Relaxed structures: Co(0001) on S-ended Ti2SC(0001) (211 MAX structure)

The metal film is strained to fit the substrate, and the learned potential PET-MAD placed it. DFT then relaxed the substrate's upper half and the film's two nearest planes, with the rest of the film rigid.

The strained film alone (48 Co atoms), relaxed in r2SCAN+rVV10:
48
Lattice="-1.5977 8.302 0 -7.9886 2.7673 0 0 0 28.2849" pbc="T T F"
Co -0.88 0.647 17.206
Co -4.874 2.03 17.206
Co -2.477 2.492 17.206
Co -6.472 3.875 17.206
Co -4.075 4.336 17.206
Co -1.678 4.798 17.206
Co -8.069 5.72 17.206
Co -5.673 6.181 17.206
Co -3.276 6.643 17.206
Co -7.27 8.026 17.206
Co -4.874 8.487 17.206
Co -8.868 9.871 17.206
Co -2.212 1.107 19.143
Co -6.206 2.49 19.143
Co -3.809 2.952 19.143
Co -1.413 3.413 19.143
Co -7.804 4.335 19.143
Co -5.407 4.797 19.143
Co -3.01 5.258 19.143
Co -7.005 6.641 19.143
Co -4.608 7.103 19.143
Co -2.212 7.564 19.143
Co -8.602 8.486 19.143
Co -6.206 8.947 19.143
Co -0.883 0.644 21.203
Co -4.877 2.027 21.203
Co -2.48 2.489 21.203
Co -6.475 3.872 21.203
Co -4.078 4.333 21.203
Co -1.681 4.795 21.203
Co -8.072 5.717 21.203
Co -5.676 6.178 21.203
Co -3.279 6.64 21.203
Co -7.273 8.023 21.203
Co -4.877 8.484 21.203
Co -8.871 9.868 21.203
Co -2.214 1.105 23.206
Co -6.208 2.489 23.206
Co -3.812 2.95 23.206
Co -1.415 3.411 23.206
Co -7.806 4.334 23.206
Co -5.409 4.795 23.206
Co -3.013 5.256 23.206
Co -7.007 6.64 23.206
Co -4.61 7.101 23.206
Co -2.214 7.562 23.206
Co -8.605 8.485 23.206
Co -6.208 8.946 23.206

The substrate's slab alone (14 C, 14 S and 28 Ti atoms), relaxed in r2SCAN+rVV10:
56
Lattice="-1.5977 8.302 0 -7.9886 2.7673 0 0 0 28.2849" pbc="T T F"
Ti -1.598 0.923 5.5
Ti -6.391 3.69 5.5
Ti -3.196 3.69 5.5
Ti -7.989 6.457 5.5
Ti -4.794 6.457 5.5
Ti -1.598 6.458 5.5
Ti -6.391 9.225 5.5
C 0 0 6.503
C -4.793 2.768 6.503
C -1.598 2.768 6.503
C -6.391 5.535 6.503
C -3.195 5.535 6.503
C -7.989 8.302 6.503
C -4.793 8.302 6.503
Ti -3.195 1.845 7.686
Ti -7.988 4.612 7.686
Ti -4.793 4.612 7.686
Ti -1.598 4.612 7.686
Ti -6.391 7.38 7.686
Ti -3.195 7.38 7.686
Ti -7.988 10.147 7.686
S -1.598 0.922 9.363
S -6.391 3.69 9.363
S -3.195 3.69 9.363
S -7.989 6.457 9.363
S -4.793 6.457 9.363
S -1.598 6.457 9.363
S -6.391 9.224 9.363
Ti -3.195 1.845 11.068
Ti -7.988 4.612 11.067
Ti -4.793 4.613 11.067
Ti -1.598 4.612 11.068
Ti -6.391 7.38 11.068
Ti -3.195 7.38 11.067
Ti -7.988 10.147 11.068
C 0 0 12.156
C -4.793 2.767 12.156
C -1.598 2.768 12.155
C -6.391 5.535 12.156
C -3.195 5.535 12.155
C -7.988 8.302 12.155
C -4.793 8.302 12.155
Ti -1.598 0.922 13.412
Ti -6.391 3.69 13.411
Ti -3.196 3.691 13.412
Ti -7.989 6.457 13.412
Ti -4.793 6.458 13.412
Ti -1.596 6.457 13.412
Ti -6.389 9.225 13.412
S -3.196 1.845 14.918
S -7.989 4.613 14.917
S -4.793 4.612 14.917
S -1.598 4.612 14.916
S -6.391 7.381 14.918
S -3.197 7.38 14.918
S -7.991 10.146 14.918
